Relaxed structures from a DFT study of the aqueous cleavage of the Sn-O bond of Sn(CH3)(OH)2-OSn(OH)2CH3 (a cluster model of a tin-oxo resist) by oxalic acid; 3 further explicit waters

They can include metastable forms and fragments. Learned potentials proposed many of the starting structures.

The reactants' complex (4 C, 18 H, 12 O and 2 Sn atoms, singlet), relaxed in B3LYP-D4 in a continuum of water:
36
pbc="F F F"
C -3.593 0.278 -2.773
Sn -2.234 1.346 -1.556
O -3.022 2.746 -0.371
O -0.658 2.147 -2.479
O -1.35 0.134 -0.146
Sn 0.19 -1.378 -0.313
C -0.446 -2.188 -2.164
O -0.239 -1.984 1.551
O 1.569 0.1 -0.21
O 0.003 4.092 1.094
C 0.438 2.956 0.974
O 1.042 2.556 -0.125
C 0.297 1.925 2.111
O -0.784 1.28 2.143
O 1.259 1.83 2.905
O 3.568 -1.97 1.776
O 1.622 -0.945 3.324
O 1.903 -2.814 -0.042
H -3.088 -0.642 -3.093
H -3.85 0.911 -3.632
H -4.479 0.054 -2.165
H -2.336 3.251 0.098
H -0.014 2.469 -1.819
H -1.398 -2.708 -1.99
H -0.585 -1.346 -2.854
H 0.325 -2.88 -2.526
H -1.101 -1.635 1.834
H 2.399 -0.176 0.212
H -1.238 0.621 0.729
H 1.286 1.546 -0.12
H 2.935 -1.51 2.395
H 4.169 -1.281 1.455
H 1.519 0.031 3.268
H 0.909 -1.301 2.741
H 2.383 -3.009 -0.865
H 2.599 -2.508 0.633

The products' complex (4 C, 18 H, 12 O and 2 Sn atoms, singlet), relaxed in B3LYP-D4 in a continuum of water:
36
pbc="F F F"
C 4.858 0.338 1.359
Sn 2.766 0.282 1.026
O 2.212 0.647 -0.913
O 1.835 -1.445 1.339
O 1.73 1.68 2.011
Sn -1.797 0.102 0.099
C -3.202 1.693 -0.007
O -2.831 -0.964 -1.623
O -0.477 -1.388 -0.094
O -2.868 -1.704 3.716
C -2.412 -1.06 2.776
O -2.811 -1.144 1.553
C -1.254 -0.033 3.036
O -0.864 0.626 1.995
O -0.796 0.099 4.165
O -0.309 1.332 -1.073
O 1.214 -1.397 -2.377
O -1.205 -1.354 -3.636
H 5.328 -0.394 0.69
H 5.206 1.355 1.137
H 5.041 0.083 2.412
H 2.808 1.264 -1.37
H 0.945 -1.434 0.896
H -3.185 2.107 -1.023
H -2.904 2.449 0.731
H -4.19 1.28 0.232
H -3.619 -0.506 -1.96
H -0.023 -1.41 -0.963
H -2.227 -1.117 -2.423
H 0.786 1.409 2.055
H -0.396 2.293 -0.968
H 0.674 1.112 -1.01
H 1.704 -0.679 -1.902
H 1.791 -2.174 -2.372
H -0.295 -1.333 -3.253
H -1.236 -0.616 -4.265

An intermediate (4 C, 18 H, 12 O and 2 Sn atoms, singlet), relaxed in B3LYP-D4 in a continuum of water:
36
pbc="F F F"
C 0.587 -3.85 0.458
Sn 0.888 -1.786 0.053
O 0.95 -0.991 -1.796
O 2.886 -1.388 0.307
O 0.273 -0.446 1.395
Sn -0.597 1.288 1.11
C -1.194 2.759 2.506
O -2.498 0.017 1.267
O 1.308 2.184 0.501
O -2.492 1.286 -3.897
C -2.12 0.656 -2.893
O -1.75 -0.556 -2.84
C -2.123 1.402 -1.532
O -0.981 1.315 -0.912
O -3.124 1.968 -1.111
O 3.343 0.92 1.59
O 1.958 1.491 -1.944
O -1.651 -1.817 -0.487
H 1.524 -4.257 0.861
H 0.319 -4.345 -0.485
H -0.228 -3.935 1.188
H 0.064 -0.857 -2.19
H 3.361 -2.143 0.689
H -1.287 3.704 1.956
H -0.406 2.821 3.268
H -2.152 2.447 2.938
H 2.921 1.434 -2.034
H 2.075 1.764 1.008
H -3.327 0.447 0.995
H 3.252 0.761 2.542
H -1.782 -1.385 -1.38
H 3.203 0.027 1.16
H 1.541 1.988 -0.465
H 1.638 0.546 -1.919
H -2.358 -0.755 0.65
H -2.02 -2.711 -0.558

An intermediate (4 C, 18 H, 12 O and 2 Sn atoms, singlet), relaxed in B3LYP-D4 in a continuum of water:
36
pbc="F F F"
C 0.427 -3.277 1.344
Sn 1.353 -1.832 0.106
O 0.732 -1.416 -1.754
O 3.275 -2.327 -0.187
O 1.613 0.078 0.824
Sn 0.02 1.527 0.94
C -0.324 1.627 3.039
O -1.042 -0.503 0.771
O 1.311 3.046 0.454
O -1.268 1.632 -3.034
C -1.085 1.727 -1.827
O -0.083 1.214 -1.189
C -2.104 2.499 -0.927
O -3.094 3.017 -1.434
O -1.808 2.518 0.327
O -1.563 -2.611 -2.509
O 3.579 1.657 -0.02
O -2.958 -0.963 -0.896
H 1.113 -4.128 1.436
H -0.515 -3.568 0.862
H 0.242 -2.804 2.317
H 0.466 -0.47 -1.773
H 3.717 -1.719 -0.802
H -1.245 1.076 3.271
H -0.424 2.685 3.315
H 0.539 1.174 3.545
H 2.459 0.512 0.502
H 1.434 3.641 1.211
H -1.381 -0.832 1.621
H -0.679 -2.212 -2.288
H -2.532 -1.549 -1.578
H -1.664 -2.496 -3.466
H 2.855 2.333 0.06
H 3.749 1.574 -0.971
H -1.798 -0.623 0.096
H -3.316 -0.206 -1.384

An intermediate (4 C, 18 H, 12 O and 2 Sn atoms, singlet), relaxed in B3LYP-D4 in a continuum of water:
36
pbc="F F F"
C -0.265 -2.298 -4.034
Sn -0.747 -1.095 -2.354
O -2.674 -1.208 -1.733
O -0.658 0.888 -2.709
O 0.333 -1.374 -0.729
Sn 0.833 -0.235 0.847
C 2.19 -1.391 2.013
O -0.993 -0.852 1.9
O 2.446 0.863 -0.265
O -1.053 3.463 0.246
C -0.431 2.487 0.647
O -0.336 1.364 0.014
C 0.321 2.528 2.015
O 0.933 1.438 2.319
O 0.282 3.545 2.702
O -0.614 0.167 4.356
O 1.983 1.487 -2.758
O -3.184 -0.131 0.669
H 0.794 -2.135 -4.273
H -0.45 -3.346 -3.765
H -0.909 -1.987 -4.867
H -3.04 -2.103 -1.817
H -0.73 1.323 -1.832
H 1.759 -1.509 3.015
H 3.147 -0.855 2.064
H 2.319 -2.368 1.529
H 2.108 2.433 -2.932
H 2.272 1.116 -1.233
H -0.985 -0.543 2.848
H -0.189 -0.446 4.977
H -3.046 -0.539 -0.231
H 0.117 0.694 3.977
H 3.304 0.407 -0.249
H 1.007 1.324 -2.856
H -1.864 -0.56 1.477
H -3.984 -0.549 1.022

An intermediate (4 C, 18 H, 12 O and 2 Sn atoms, singlet), relaxed in B3LYP-D4 in a continuum of water:
36
pbc="F F F"
C -2.846 -2.34 -1.729
Sn -0.965 -1.421 -1.419
O 0.677 -2.518 -1.639
O -0.561 0.255 -2.451
O -0.741 -0.778 0.52
Sn 0.929 -0.458 1.746
C 2.259 -2.088 2.012
O 1.112 1.537 1.873
O -0.223 -0.559 3.422
O 2.191 1.96 -0.635
C 2.227 0.783 -1.037
O 1.918 -0.261 -0.383
C 2.71 0.542 -2.48
O 1.79 0.337 -3.388
O 3.903 0.565 -2.741
O -0.646 2.627 -1.157
O -1.347 2.592 1.547
O -2.86 0.363 1.458
H -2.944 -2.541 -2.804
H -2.864 -3.268 -1.145
H -3.612 -1.633 -1.384
H 1.429 -1.972 -1.334
H -0.696 1.093 -1.926
H 3.285 -1.705 1.953
H 2.064 -2.799 1.198
H 2.055 -2.54 2.991
H 1.553 1.868 1.057
H -0.877 0.156 3.456
H -0.433 2.268 1.779
H 0.823 0.313 -3.006
H -1.005 2.655 -0.24
H 0.319 2.666 -1.026
H -1.486 3.41 2.047
H -2.43 1.245 1.603
H -1.599 -0.397 0.922
H -3.107 0.044 2.339

A reactant or product on its own (3 C, 6 H, 6 O and 1 Sn atoms, singlet), relaxed in B3LYP-D4 in a continuum of water:
16
pbc="F F F"
C -2.324 -0.938 0.599
Sn -0.948 -0.386 -0.918
O -1.148 1.204 -2.091
O -0.327 -1.625 -2.338
O 0.967 -0.008 -0.114
C 1.117 0.915 0.785
O 0.246 1.628 1.252
C 2.591 1.063 1.257
O 3.461 0.268 0.656
O 2.91 1.853 2.113
H -3.248 -1.26 0.101
H -2.487 -0.051 1.224
H -1.864 -1.756 1.168
H -1.587 1.942 -1.637
H -0.359 -2.555 -2.058
H 3 -0.293 -0.002
